Relaxed structures from a DFT study of Re on Zr's site in ZrO2 (P21/c)

They can include metastable forms and reference structures, such as a clean host or a free molecule. Learned potentials proposed many of the starting structures, and made any amorphous part.

A periodic cell (O96ReZr47, charge +2, net moment 1 μB), relaxed in HSE06:
144
Lattice="-4.2917 -10.4497 -5.2508 4.2917 -10.4497 5.2508 -11.1685 5.2249 5.2802" pbc="T T T"
Zr -3.37 -10.235 -3.737
O -4.962 -9.136 -2.745
O -4.496 -11.8 -2.498
O -4.502 -6.583 -2.502
O -2.626 -14.772 -1.835
O -7.752 -9.544 -1.828
O -2.609 -9.535 -1.848
O -2.613 -4.315 -1.833
Zr -6.055 -10.635 -1.557
Zr -6.07 -5.454 -1.526
Zr -3.813 -13.285 -1.103
Zr -8.97 -8.066 -1.076
Zr -3.801 -8.06 -1.099
O -2.105 -17.385 -0.779
O -7.475 -12.2 -0.833
O -2.132 -12.144 -0.77
O -12.41 -6.929 -0.764
O -7.262 -6.946 -0.778
O -2.117 -6.913 -0.754
O -0.214 -19.627 -0.14
O -5.415 -14.399 -0.121
O -0.238 -14.402 -0.116
O -10.522 -9.22 -0.088
O -5.367 -9.174 -0.124
O -0.224 -9.172 -0.117
O -10.517 -3.962 -0.104
O -5.392 -3.963 -0.094
O -0.221 -3.954 -0.122
O -5.055 -11.722 0.102
O -10.075 -6.51 0.149
O -4.927 -6.489 0.128
O -3.076 -13.949 0.796
O -8.193 -8.747 0.805
O -3.049 -8.73 0.801
O -13.338 -3.53 0.792
O -8.184 -3.516 0.807
O -3.054 -3.525 0.816
Zr -1.327 -18.063 1.096
Zr -6.484 -12.848 1.139
Zr -1.349 -12.838 1.114
Zr -11.643 -7.618 1.135
Zr -6.493 -7.626 1.104
Zr -1.348 -7.608 1.114
Zr -11.643 -2.386 1.129
Zr -6.494 -2.399 1.109
Zr -1.333 -2.398 1.099
Zr -4.239 -15.453 1.539
Zr 0.908 -15.454 1.533
Zr -4.251 -10.22 1.536
Zr 0.909 -10.234 1.524
Zr -9.407 -5.002 1.543
Zr -4.262 -5.026 1.495
Zr 0.909 -4.997 1.521
Zr -4.215 0.233 1.529
Zr -9.387 -10.241 1.553
O -2.541 -16.578 1.841
O -7.686 -11.374 1.844
O -2.558 -11.35 1.851
O -12.843 -6.137 1.874
O -7.673 -6.113 1.851
O -2.557 -6.087 1.9
O -7.613 -0.891 1.874
O -2.526 -0.903 1.853
O -5.823 -14.321 2.504
O -0.662 -14.337 2.516
O -10.961 -9.111 2.533
O -5.807 -9.103 2.512
O -0.65 -9.105 2.505
O -10.957 -3.882 2.529
O -0.677 -3.893 2.514
O -5.789 1.303 2.522
O -5.744 -3.832 2.593
O -5.37 -17.031 2.763
O -10.515 -11.79 2.77
O -5.354 -11.792 2.761
O -0.22 -11.793 2.77
O -10.509 -6.565 2.779
O -5.352 -6.55 2.76
O -0.215 -6.567 2.769
O -10.498 -1.339 2.781
O -5.252 -1.46 2.89
O -3.49 -14.781 3.424
O -8.6 -14.738 3.384
O -8.624 -9.555 3.423
O -3.476 -9.529 3.418
O 1.687 -9.549 3.406
O -8.614 -4.312 3.423
O -8.608 0.889 3.443
O -3.58 -4.214 3.496
Zr -1.774 -10.665 3.739
Zr -6.951 -5.473 3.725
Zr -6.917 -15.901 3.751
Zr -12.076 -10.668 3.764
Zr -6.917 -10.667 3.753
Zr -1.715 -5.469 3.764
Zr -12.078 -5.446 3.76
Zr -12.073 -0.223 3.758
Zr -6.909 -0.246 3.772
Zr 0.492 -8.073 4.149
Zr -9.818 -13.28 4.168
Zr -4.671 -13.28 4.171
Zr 0.478 -13.286 4.164
Zr -9.84 -8.07 4.175
Zr -4.672 -8.054 4.164
Re -4.66 -2.885 4.175
Zr -9.832 -2.838 4.181
Zr -9.816 2.383 4.177
O -8.114 -12.152 4.492
O -2.966 -12.158 4.485
O 2.175 -12.158 4.478
O -8.129 -6.945 4.48
O -2.987 -6.883 4.496
O -8.126 -1.701 4.51
O -6.126 -3.885 5.047
O -6.224 -9.175 5.146
O -1.086 -9.166 5.134
O -10.937 -11.718 5.402
O -5.774 -11.718 5.405
O -0.644 -11.715 5.424
O -10.954 -6.499 5.411
O -5.819 -6.462 5.392
O -0.631 -6.49 5.379
O -10.944 -1.274 5.419
O -5.74 -1.348 5.377
O -10.94 3.95 5.397
O -3.969 -3.467 5.938
O 1.256 -8.752 6.037
O -9.028 -3.55 6.047
O -9.056 -8.757 6.054
O -3.898 -8.732 6.055
O -9.056 1.706 6.064
Zr -7.363 -7.628 6.375
Zr -2.191 -7.627 6.369
Zr -7.369 -2.374 6.387
Zr -5.086 -10.229 6.808
Zr -5.11 -5.045 6.815
O -8.557 -11.365 7.135
O -8.557 -6.149 7.126
O -3.393 -6.11 7.099
O -8.559 -0.908 7.126
O -6.662 -3.897 7.733
O -6.65 -9.109 7.776
O -6.203 -6.563 8.019
Zr -7.785 -5.456 9.004

A periodic cell (O96ReZr47, charge +1, net moment 2 μB), relaxed in HSE06:
144
Lattice="-4.2917 -10.4497 -5.2508 4.2917 -10.4497 5.2508 -11.1685 5.2249 5.2802" pbc="T T T"
Zr -3.392 -10.222 -3.728
O -4.946 -9.098 -2.756
O -4.484 -11.79 -2.539
O -4.496 -6.557 -2.49
O -2.615 -14.78 -1.836
O -7.765 -9.546 -1.826
O -2.62 -9.544 -1.843
O -2.606 -4.308 -1.842
Zr -6.062 -10.67 -1.523
Zr -6.062 -5.443 -1.509
Zr -3.812 -13.286 -1.103
Zr -8.967 -8.059 -1.085
Zr -3.812 -8.054 -1.092
O -2.111 -17.386 -0.787
O -7.259 -12.158 -0.775
O -2.098 -12.166 -0.792
O -12.419 -6.935 -0.766
O -7.264 -6.927 -0.767
O -2.103 -6.931 -0.78
O -0.287 -19.694 -0.17
O -5.375 -14.411 -0.118
O -0.217 -14.412 -0.127
O -10.536 -9.178 -0.106
O -5.371 -9.178 -0.119
O -0.228 -9.181 -0.121
O -10.542 -3.954 -0.108
O -5.363 -3.948 -0.12
O -0.226 -3.939 -0.133
O -4.92 -11.721 0.118
O -10.086 -6.494 0.144
O -4.929 -6.491 0.143
O -3.045 -13.963 0.787
O -8.199 -8.745 0.8
O -3.032 -8.739 0.795
O -13.397 -3.499 0.811
O -8.196 -3.528 0.794
O -3.032 -3.484 0.772
Zr -1.355 -18.061 1.111
Zr -6.488 -12.838 1.11
Zr -1.344 -12.842 1.103
Zr -11.647 -7.614 1.125
Zr -6.493 -7.614 1.119
Zr -1.331 -7.612 1.105
Zr -11.655 -2.389 1.118
Zr -6.492 -2.396 1.114
Zr -1.344 -2.374 1.088
Zr -4.245 -15.452 1.532
Zr 0.903 -15.458 1.527
Zr -9.396 -10.228 1.538
Zr -4.241 -10.225 1.53
Zr 0.905 -10.243 1.53
Zr -9.4 -5.002 1.545
Zr -4.239 -4.994 1.533
Zr 0.901 -4.999 1.528
Zr -4.249 0.218 1.537
O -2.536 -16.575 1.848
O -2.526 -11.346 1.845
O -2.533 -6.118 1.838
O -2.541 -0.901 1.847
O -7.693 -11.354 1.857
O -12.857 -6.119 1.852
O -7.705 -6.144 1.879
O -7.694 -0.916 1.865
O -5.812 -14.335 2.511
O -0.651 -14.322 2.507
O -10.965 -9.122 2.521
O -5.803 -9.108 2.515
O -0.57 -9.112 2.523
O -10.971 -3.884 2.52
O -5.811 -3.884 2.518
O -0.657 -3.873 2.499
O -5.811 1.338 2.516
O -5.365 -17.017 2.759
O -10.523 -11.839 2.764
O -5.356 -11.793 2.758
O -0.194 -11.785 2.758
O -10.527 -6.574 2.777
O -5.361 -6.561 2.774
O -0.207 -6.569 2.757
O -10.518 -1.346 2.773
O -5.357 -1.344 2.765
O -8.637 -14.767 3.42
O -3.474 -14.768 3.415
O -8.63 -9.542 3.435
O -3.462 -9.538 3.415
O -8.632 -4.316 3.431
O -3.473 -4.314 3.413
O -8.629 0.893 3.437
O 1.8 -9.599 3.473
Zr -6.924 -15.899 3.742
Zr -12.075 -10.677 3.747
Zr -6.929 -10.68 3.741
Zr -1.774 -10.678 3.744
Zr -1.769 -5.447 3.731
Zr -6.92 -0.229 3.75
Zr -12.085 -5.443 3.75
Zr -6.927 -5.446 3.751
Zr -12.079 -0.221 3.755
Zr 0.486 -13.269 4.14
Zr -9.846 -13.304 4.175
Zr -4.679 -13.29 4.161
Zr -9.832 -8.062 4.177
Zr -4.671 -8.061 4.163
Zr 0.492 -8.054 4.175
Zr -9.837 -2.838 4.173
Zr -4.674 -2.833 4.167
Zr -9.819 2.377 4.171
O 2.218 -12.09 4.438
O -8.136 -12.167 4.483
O -2.974 -12.156 4.479
O -8.147 -6.9 4.537
O -2.969 -6.93 4.48
O -8.13 -1.718 4.502
O -6.248 -9.176 5.145
O -1.087 -9.183 5.132
O -6.242 -3.956 5.164
O -10.996 4.028 5.285
O -10.953 -11.741 5.404
O -5.799 -11.722 5.392
O -0.637 -11.722 5.384
O -10.932 -6.489 5.421
O -5.791 -6.506 5.416
O -0.622 -6.511 5.377
O -10.943 -1.265 5.406
O -5.796 -1.272 5.395
O -3.904 -8.751 6.049
O -9.063 -8.728 6.074
O 1.23 -8.726 6.052
O -9.065 -3.539 6.079
O -3.908 -3.517 6.054
O -9.084 1.735 6.067
Zr -7.346 -7.643 6.372
Zr -2.199 -7.623 6.363
Zr -7.372 -2.398 6.373
Zr -5.099 -10.239 6.793
Zr -5.099 -5.004 6.795
O -8.554 -11.346 7.116
O -3.418 -6.144 7.111
O -8.557 -0.901 7.112
O -8.515 -6.121 7.241
O -6.652 -9.098 7.771
O -6.745 -3.966 7.824
O -6.267 -6.534 8.064
Re -7.763 -5.45 8.969

A periodic cell (O96ReZr47, charge +1, net moment 2 μB), relaxed in HSE06:
144
Lattice="-4.2917 -10.4497 -5.2508 4.2917 -10.4497 5.2508 -11.1685 5.2249 5.2802" pbc="T T T"
Zr -3.391 -10.222 -3.729
O -4.945 -9.098 -2.758
O -4.483 -11.789 -2.54
O -4.495 -6.557 -2.491
O -2.614 -14.779 -1.838
O -7.764 -9.546 -1.828
O -2.619 -9.544 -1.844
O -2.606 -4.308 -1.843
Zr -6.061 -10.67 -1.525
Zr -6.061 -5.442 -1.51
Zr -3.811 -13.285 -1.105
Zr -8.966 -8.059 -1.087
Zr -3.811 -8.053 -1.094
O -2.11 -17.386 -0.788
O -7.258 -12.158 -0.776
O -2.097 -12.165 -0.793
O -12.418 -6.934 -0.767
O -7.263 -6.927 -0.769
O -2.102 -6.93 -0.781
O -0.286 -19.694 -0.171
O -5.374 -14.41 -0.12
O -0.216 -14.412 -0.129
O -10.535 -9.178 -0.107
O -5.37 -9.178 -0.12
O -0.227 -9.181 -0.123
O -10.541 -3.953 -0.11
O -5.362 -3.947 -0.121
O -0.225 -3.938 -0.134
O -4.919 -11.72 0.116
O -10.085 -6.493 0.143
O -4.928 -6.49 0.141
O -3.044 -13.962 0.785
O -8.198 -8.744 0.798
O -3.031 -8.739 0.794
O -13.396 -3.499 0.809
O -8.195 -3.527 0.792
O -3.031 -3.483 0.771
Zr -1.354 -18.06 1.109
Zr -6.487 -12.838 1.108
Zr -1.343 -12.841 1.102
Zr -11.645 -7.613 1.123
Zr -6.492 -7.613 1.117
Zr -1.33 -7.611 1.103
Zr -11.654 -2.388 1.116
Zr -6.491 -2.395 1.112
Zr -1.343 -2.373 1.087
Zr -4.244 -15.451 1.53
Zr 0.904 -15.458 1.525
Zr -9.395 -10.228 1.536
Zr -4.24 -10.225 1.529
Zr 0.906 -10.243 1.529
Zr -9.399 -5.002 1.543
Zr -4.238 -4.993 1.531
Zr 0.902 -4.998 1.526
Zr -4.249 0.219 1.536
O -2.535 -16.575 1.847
O -2.525 -11.345 1.844
O -2.532 -6.117 1.836
O -2.54 -0.9 1.846
O -7.692 -11.354 1.855
O -12.856 -6.119 1.851
O -7.703 -6.143 1.877
O -7.693 -0.915 1.863
O -5.811 -14.335 2.509
O -0.65 -14.321 2.506
O -10.964 -9.121 2.52
O -5.802 -9.107 2.513
O -0.568 -9.111 2.522
O -10.97 -3.884 2.519
O -5.81 -3.884 2.516
O -0.656 -3.872 2.497
O -5.81 1.338 2.515
O -5.364 -17.016 2.758
O -10.522 -11.838 2.763
O -5.355 -11.792 2.756
O -0.193 -11.784 2.756
O -10.526 -6.574 2.776
O -5.36 -6.56 2.772
O -0.206 -6.569 2.755
O -10.517 -1.345 2.772
O -5.356 -1.343 2.764
O -8.636 -14.766 3.419
O -3.473 -14.767 3.414
O -8.629 -9.541 3.433
O -3.461 -9.537 3.414
O -8.631 -4.315 3.43
O -3.472 -4.314 3.412
O -8.628 0.894 3.436
O 1.801 -9.599 3.471
Zr -6.923 -15.898 3.741
Zr -12.074 -10.676 3.745
Zr -6.928 -10.679 3.739
Zr -1.773 -10.678 3.742
Zr -12.083 -5.442 3.748
Zr -6.926 -5.445 3.75
Zr -1.768 -5.446 3.729
Zr -6.919 -0.229 3.748
Zr -12.078 -0.221 3.753
Zr 0.487 -13.269 4.138
Zr -9.845 -13.304 4.174
Zr -4.678 -13.289 4.16
Zr -9.831 -8.061 4.175
Zr -4.67 -8.06 4.161
Zr 0.493 -8.053 4.174
Zr -9.836 -2.837 4.172
Zr -4.673 -2.832 4.166
Zr -9.818 2.378 4.169
O 2.219 -12.09 4.436
O -8.135 -12.167 4.481
O -2.973 -12.156 4.478
O -8.146 -6.9 4.536
O -2.968 -6.929 4.478
O -8.129 -1.718 4.5
O -6.247 -9.176 5.144
O -1.086 -9.182 5.131
O -6.241 -3.955 5.163
O -10.996 4.029 5.284
O -10.952 -11.74 5.403
O -5.798 -11.721 5.391
O -0.636 -11.721 5.383
O -10.931 -6.489 5.419
O -5.79 -6.506 5.415
O -0.621 -6.51 5.376
O -10.942 -1.265 5.405
O -5.795 -1.271 5.393
O -3.903 -8.75 6.048
O -9.062 -8.727 6.072
O 1.232 -8.726 6.05
O -9.064 -3.539 6.077
O -3.907 -3.517 6.052
O -9.083 1.735 6.066
Zr -7.345 -7.642 6.371
Zr -2.198 -7.622 6.361
Zr -7.37 -2.398 6.372
Zr -5.098 -10.239 6.791
Zr -5.098 -5.004 6.793
O -8.553 -11.346 7.114
O -3.417 -6.143 7.11
O -8.556 -0.9 7.11
O -8.514 -6.121 7.239
O -6.651 -9.097 7.77
O -6.744 -3.966 7.822
O -6.265 -6.533 8.062
Re -7.762 -5.45 8.968

A periodic cell (O96ReZr47, charge -1, net moment 2 μB), relaxed in HSE06:
144
Lattice="-4.2917 -10.4497 -5.2508 4.2917 -10.4497 5.2508 -11.1685 5.2249 5.2802" pbc="T T T"
Zr -3.392 -10.269 -3.74
O -4.948 -9.107 -2.745
O -4.49 -6.569 -2.497
O -4.513 -11.773 -2.449
O -2.613 -14.773 -1.835
O -2.615 -9.56 -1.832
O -7.775 -9.542 -1.821
O -2.609 -4.329 -1.843
Zr -6.07 -10.67 -1.502
Zr -6.041 -5.434 -1.517
Zr -3.819 -13.285 -1.096
Zr -8.962 -8.053 -1.083
Zr -3.811 -8.07 -1.106
O -2.104 -17.391 -0.784
O -7.27 -12.156 -0.764
O -2.104 -12.169 -0.785
O -12.395 -6.945 -0.771
O -7.251 -6.93 -0.775
O -2.106 -6.943 -0.794
O -0.235 -19.718 -0.134
O -5.382 -14.399 -0.117
O -0.22 -14.418 -0.127
O -10.518 -9.181 -0.108
O -5.381 -9.175 -0.113
O -0.232 -9.181 -0.125
O -10.533 -3.961 -0.108
O -0.227 -3.979 -0.129
O -5.364 -3.939 -0.119
O -10.071 -6.495 0.146
O -4.922 -6.483 0.13
O -4.936 -11.719 0.155
O -3.047 -13.964 0.796
O -8.194 -8.735 0.812
O -3.058 -8.732 0.797
O -13.361 -3.532 0.811
O -8.2 -3.512 0.806
O -3.029 -3.493 0.777
Zr -1.34 -18.09 1.099
Zr -6.501 -12.847 1.12
Zr -1.338 -12.844 1.108
Zr -11.644 -7.625 1.118
Zr -6.485 -7.608 1.112
Zr -1.35 -7.603 1.102
Zr -11.66 -2.397 1.116
Zr -6.484 -2.39 1.107
Zr -1.316 -2.341 1.085
Zr -4.237 -15.457 1.538
Zr 0.906 -15.458 1.524
Zr -9.397 -10.229 1.548
Zr -4.249 -10.228 1.541
Zr 0.871 -10.206 1.522
Zr -9.4 -5.005 1.545
Zr -4.24 -4.978 1.516
Zr 0.907 -4.991 1.518
Zr -4.243 0.227 1.533
O -2.527 -16.576 1.844
O -2.541 -11.354 1.845
O -2.537 -6.106 1.831
O -7.69 -0.894 1.845
O -7.691 -11.35 1.86
O -12.813 -6.127 1.871
O -7.688 -6.123 1.853
O -2.543 -0.889 1.863
O -5.802 -14.333 2.516
O -0.647 -14.327 2.498
O -10.956 -9.111 2.525
O -5.812 -9.105 2.518
O -0.698 -9.1 2.49
O -10.962 -3.884 2.524
O -5.809 -3.88 2.509
O -0.646 -3.867 2.503
O -5.812 1.348 2.513
O -0.205 -11.779 2.746
O -5.353 -17.016 2.767
O -10.512 -11.797 2.776
O -5.365 -11.795 2.776
O -10.494 -6.572 2.781
O -5.355 -6.564 2.757
O -0.217 -6.561 2.751
O -10.514 -1.344 2.773
O -5.364 -1.341 2.764
O -8.632 -14.776 3.423
O -3.471 -14.774 3.428
O -8.631 -9.555 3.442
O -3.485 -9.557 3.43
O 1.608 -9.528 3.411
O -8.63 -4.327 3.434
O -3.475 -4.311 3.413
O -8.637 0.907 3.428
Zr -6.926 -15.903 3.74
Zr -1.768 -10.671 3.737
Zr -6.922 -5.452 3.743
Zr -1.77 -5.437 3.729
Zr -6.935 -0.207 3.737
Zr -12.077 -10.685 3.755
Zr -6.933 -10.688 3.756
Zr -12.077 -5.455 3.75
Zr -12.071 -0.224 3.754
Zr -9.863 -13.336 4.183
Zr -4.675 -13.288 4.168
Zr 0.554 -13.235 4.158
Zr -9.823 -8.062 4.179
Zr -4.679 -8.059 4.162
Zr 0.469 -8.061 4.153
Zr -9.831 -2.836 4.172
Zr -4.681 -2.834 4.17
Zr -9.867 2.431 4.188
O -8.135 -12.178 4.483
O -2.97 -12.161 4.473
O 2.226 -12.104 4.456
O -8.114 -6.945 4.486
O -2.966 -6.937 4.459
O -8.128 -1.707 4.474
O -1.107 -9.175 5.136
O -6.242 -3.961 5.139
O -6.244 -9.185 5.151
O -10.944 -11.747 5.407
O -5.797 -11.725 5.399
O -0.64 -11.709 5.385
O -10.944 -6.496 5.407
O -5.785 -6.503 5.383
O -0.644 -6.481 5.388
O -10.942 -1.279 5.404
O -5.796 -1.266 5.395
O -10.792 3.803 5.566
O -9.063 -8.735 6.073
O -3.914 -8.728 6.052
O 1.224 -8.721 6.056
O -9.066 -3.517 6.054
O -3.913 -3.513 6.053
O -9.019 1.666 6.054
Zr -7.34 -7.625 6.39
Zr -2.201 -7.611 6.361
Zr -7.363 -2.375 6.369
Zr -5.105 -10.223 6.805
Zr -5.127 -5.019 6.807
O -8.553 -11.354 7.108
O -8.552 -6.117 7.08
O -3.383 -6.111 7.091
O -8.561 -0.91 7.122
O -6.681 -9.107 7.781
O -6.705 -3.853 7.753
O -6.15 -6.558 8
Re -7.829 -5.354 8.788

A periodic cell (O96ReZr47, charge -1, net moment 2 μB), relaxed in HSE06:
144
Lattice="-4.2917 -10.4497 -5.2508 4.2917 -10.4497 5.2508 -11.1685 5.2249 5.2802" pbc="T T T"
Zr -3.391 -10.277 -3.743
O -4.947 -9.11 -2.755
O -4.491 -6.572 -2.501
O -4.518 -11.768 -2.441
O -2.598 -4.319 -1.857
O -2.614 -14.772 -1.833
O -7.787 -9.557 -1.808
O -2.61 -9.557 -1.83
Zr -6.072 -10.667 -1.502
Zr -6.04 -5.435 -1.523
Zr -3.814 -13.279 -1.094
Zr -8.963 -8.05 -1.083
Zr -3.804 -8.072 -1.112
O -2.115 -17.396 -0.79
O -7.267 -12.164 -0.772
O -2.108 -12.158 -0.781
O -12.399 -6.935 -0.768
O -7.248 -6.932 -0.787
O -2.104 -6.941 -0.791
O -0.241 -19.735 -0.167
O -5.382 -14.394 -0.12
O -0.225 -14.422 -0.127
O -10.517 -9.178 -0.104
O -5.38 -9.171 -0.123
O -0.215 -9.173 -0.109
O -10.534 -3.963 -0.106
O -0.224 -3.98 -0.135
O -5.356 -3.931 -0.131
O -10.072 -6.493 0.147
O -4.922 -6.476 0.126
O -4.942 -11.716 0.158
O -3.047 -13.954 0.798
O -8.193 -8.728 0.809
O -3.062 -8.729 0.797
O -13.366 -3.537 0.806
O -8.199 -3.508 0.808
O -3.019 -3.482 0.754
Zr -1.348 -18.097 1.095
Zr -6.5 -12.848 1.116
Zr -1.326 -12.823 1.106
Zr -11.645 -7.62 1.125
Zr -6.479 -7.606 1.107
Zr -1.342 -7.619 1.108
Zr -11.662 -2.401 1.119
Zr -6.479 -2.385 1.1
Zr -1.302 -2.332 1.081
Zr 0.906 -15.466 1.515
Zr -4.231 -15.443 1.54
Zr -9.392 -10.222 1.544
Zr -4.249 -10.227 1.539
Zr -9.398 -5.004 1.548
Zr -4.231 -4.972 1.504
Zr 0.907 -4.986 1.514
Zr -4.245 0.233 1.536
Zr 0.97 -10.203 1.604
O -2.517 -16.557 1.835
O -7.68 -6.113 1.841
O -2.536 -6.102 1.827
O -7.683 -0.894 1.847
O -2.534 -0.876 1.843
O -7.693 -11.356 1.851
O -2.543 -11.352 1.85
O -12.806 -6.124 1.882
O -5.806 -14.332 2.515
O -0.634 -14.319 2.497
O -10.957 -9.114 2.528
O -5.812 -9.102 2.507
O -0.734 -9.086 2.517
O -10.96 -3.884 2.53
O -5.805 -3.877 2.5
O -0.644 -3.855 2.496
O -5.819 1.352 2.524
O -5.365 -17.011 2.769
O -10.516 -11.82 2.768
O -5.368 -11.796 2.776
O -0.204 -11.776 2.759
O -10.488 -6.57 2.782
O -5.349 -6.562 2.754
O -0.22 -6.542 2.753
O -10.51 -1.349 2.778
O -5.362 -1.338 2.759
O -8.645 -14.77 3.41
O -3.471 -14.772 3.43
O -8.631 -9.561 3.423
O -3.492 -9.559 3.432
O -8.629 -4.331 3.443
O -3.474 -4.301 3.4
O -8.631 0.911 3.429
O 1.513 -9.538 3.542
Zr -6.928 -15.897 3.745
Zr -1.76 -10.656 3.733
Zr -6.922 -5.458 3.737
Zr -1.78 -5.424 3.721
Zr -6.933 -0.201 3.739
Zr -12.081 -10.687 3.753
Zr -6.941 -10.697 3.751
Zr -12.062 -5.448 3.771
Zr -12.069 -0.233 3.756
Zr 0.55 -13.242 4.137
Zr -9.874 -13.344 4.191
Zr -4.673 -13.282 4.172
Zr -9.827 -8.064 4.179
Zr -4.673 -8.061 4.151
Zr 0.416 -8.011 4.185
Zr -9.837 -2.84 4.182
Zr -4.684 -2.83 4.161
Zr -9.866 2.438 4.192
O 2.263 -12.084 4.405
O -8.14 -12.179 4.488
O -2.97 -12.157 4.475
O -8.095 -6.971 4.457
O -2.966 -6.931 4.461
O -8.125 -1.706 4.479
O -6.23 -9.203 5.134
O -6.239 -3.964 5.135
O -1.129 -9.165 5.159
O -10.95 -11.752 5.399
O -5.799 -11.735 5.403
O -0.629 -11.701 5.38
O -10.944 -6.499 5.409
O -5.781 -6.51 5.391
O -0.656 -6.469 5.397
O -10.937 -1.279 5.409
O -5.787 -1.263 5.387
O -10.767 3.773 5.603
O -9.034 -8.8 6.027
O -3.917 -3.522 6.048
O -3.92 -8.723 6.055
O 1.188 -8.672 6.107
O -9.049 -3.504 6.079
O -9.011 1.662 6.051
Zr -7.318 -7.676 6.361
Zr -2.21 -7.613 6.371
Zr -7.354 -2.36 6.359
Zr -5.095 -10.234 6.804
Zr -5.121 -5.024 6.795
O -8.62 -6.289 7.036
O -8.557 -11.373 7.118
O -3.407 -6.122 7.101
O -8.557 -0.903 7.119
O -6.751 -3.896 7.744
O -6.665 -9.117 7.773
O -6.23 -6.539 8.035
Re -7.934 -5.335 8.683

A periodic cell (O96ReZr47, charge -2, net moment 1 μB), relaxed in HSE06:
144
Lattice="-4.2917 -10.4497 -5.2508 4.2917 -10.4497 5.2508 -11.1685 5.2249 5.2802" pbc="T T T"
Zr -3.399 -10.252 -3.755
O -4.957 -9.114 -2.739
O -4.52 -11.772 -2.457
O -4.493 -6.582 -2.498
O -2.622 -14.78 -1.82
O -2.622 -9.552 -1.835
O -7.773 -9.542 -1.826
O -2.624 -4.347 -1.833
Zr -6.069 -10.67 -1.509
Zr -6.037 -5.436 -1.525
Zr -3.835 -13.283 -1.098
Zr -8.959 -8.051 -1.08
Zr -3.814 -8.068 -1.104
O -2.089 -17.4 -0.794
O -7.274 -12.154 -0.77
O -2.137 -12.162 -0.791
O -12.362 -6.953 -0.75
O -7.245 -6.929 -0.777
O -2.114 -6.941 -0.784
O -0.179 -19.663 -0.105
O -5.391 -14.404 -0.115
O -0.228 -14.399 -0.128
O -10.511 -9.181 -0.103
O -5.387 -9.176 -0.112
O -0.254 -9.163 -0.129
O -10.525 -3.961 -0.106
O -0.231 -3.984 -0.099
O -5.37 -3.942 -0.122
O -4.92 -6.48 0.134
O -4.949 -11.719 0.155
O -10.05 -6.495 0.155
O -3.06 -13.959 0.797
O -8.188 -8.734 0.808
O -3.07 -8.725 0.806
O -13.32 -3.54 0.818
O -8.194 -3.515 0.805
O -3.041 -3.474 0.774
Zr -1.316 -18.101 1.085
Zr -6.514 -12.848 1.125
Zr -1.357 -12.838 1.104
Zr -11.629 -7.619 1.131
Zr -6.484 -7.601 1.117
Zr -1.362 -7.592 1.104
Zr -11.649 -2.389 1.125
Zr -6.486 -2.385 1.11
Zr -1.314 -2.337 1.059
Zr -4.234 -15.462 1.538
Zr 0.923 -15.442 1.519
Zr -4.265 -10.223 1.547
Zr 0.814 -10.183 1.519
Zr -9.397 -5.002 1.55
Zr -4.241 -4.966 1.516
Zr 0.902 -4.994 1.533
Zr -4.245 0.229 1.53
Zr -9.394 -10.227 1.553
O -2.519 -16.571 1.833
O -2.567 -11.345 1.841
O -2.535 -6.091 1.831
O -7.69 -0.89 1.845
O -2.541 -0.884 1.841
O -7.69 -11.346 1.866
O -12.815 -6.128 1.872
O -7.688 -6.124 1.86
O -5.793 -14.323 2.519
O -0.643 -14.321 2.492
O -10.95 -9.112 2.533
O -5.824 -9.093 2.525
O -0.732 -9.085 2.509
O -10.958 -3.883 2.531
O -5.806 -3.872 2.51
O -0.652 -3.86 2.506
O -5.809 1.355 2.516
O -5.338 -17.012 2.774
O -10.506 -11.792 2.774
O -5.37 -11.786 2.785
O -0.264 -11.775 2.755
O -10.491 -6.568 2.785
O -5.353 -6.557 2.761
O -0.209 -6.564 2.755
O -10.508 -1.341 2.781
O -5.361 -1.336 2.766
O -8.622 -14.758 3.432
O -3.465 -14.773 3.427
O -3.506 -9.554 3.439
O 1.636 -9.57 3.381
O -8.62 -9.536 3.433
O -8.625 -4.312 3.429
O -3.475 -4.312 3.415
O -8.628 0.904 3.435
Zr -6.93 -15.902 3.739
Zr -1.792 -10.663 3.746
Zr -12.089 -5.458 3.745
Zr -1.768 -5.444 3.736
Zr -6.931 -0.207 3.737
Zr -12.068 -10.673 3.756
Zr -6.928 -10.672 3.777
Zr -6.923 -5.452 3.756
Zr -12.071 -0.218 3.759
Zr 0.546 -13.23 4.137
Zr 0.51 -8.093 4.142
Zr -9.863 -13.329 4.203
Zr -4.678 -13.288 4.168
Zr -9.797 -8.055 4.208
Zr -4.7 -8.051 4.185
Zr -9.833 -2.835 4.176
Zr -4.681 -2.838 4.177
Zr -9.854 2.413 4.22
O 2.262 -12.168 4.375
O -8.13 -12.152 4.503
O -2.975 -12.162 4.477
O -8.114 -6.913 4.509
O -2.963 -6.938 4.459
O -8.131 -1.701 4.481
O -1.087 -9.18 5.137
O -6.258 -3.951 5.142
O -6.225 -9.189 5.17
O -10.937 -11.719 5.403
O -5.784 -11.725 5.41
O -0.639 -11.71 5.388
O -11.001 -6.484 5.388
O -5.778 -6.489 5.383
O -0.632 -6.486 5.386
O -10.944 -1.277 5.409
O -5.797 -1.264 5.396
O -10.798 3.818 5.556
O 1.237 -8.724 6.049
O -9.04 -8.776 6.059
O -3.899 -8.723 6.064
O -9.067 -3.524 6.051
O -3.922 -3.504 6.053
O -9.01 1.663 6.08
Zr -2.197 -7.596 6.362
Zr -7.365 -2.373 6.369
Zr -7.35 -7.511 6.508
Zr -5.118 -10.2 6.811
Zr -5.161 -5.02 6.833
O -8.849 -6.278 7.002
O -8.555 -11.371 7.13
O -3.345 -6.079 7.082
O -8.56 -0.908 7.127
O -6.698 -9.119 7.82
O -6.718 -3.84 7.778
O -5.925 -6.612 8.03
Re -7.787 -5.517 8.511
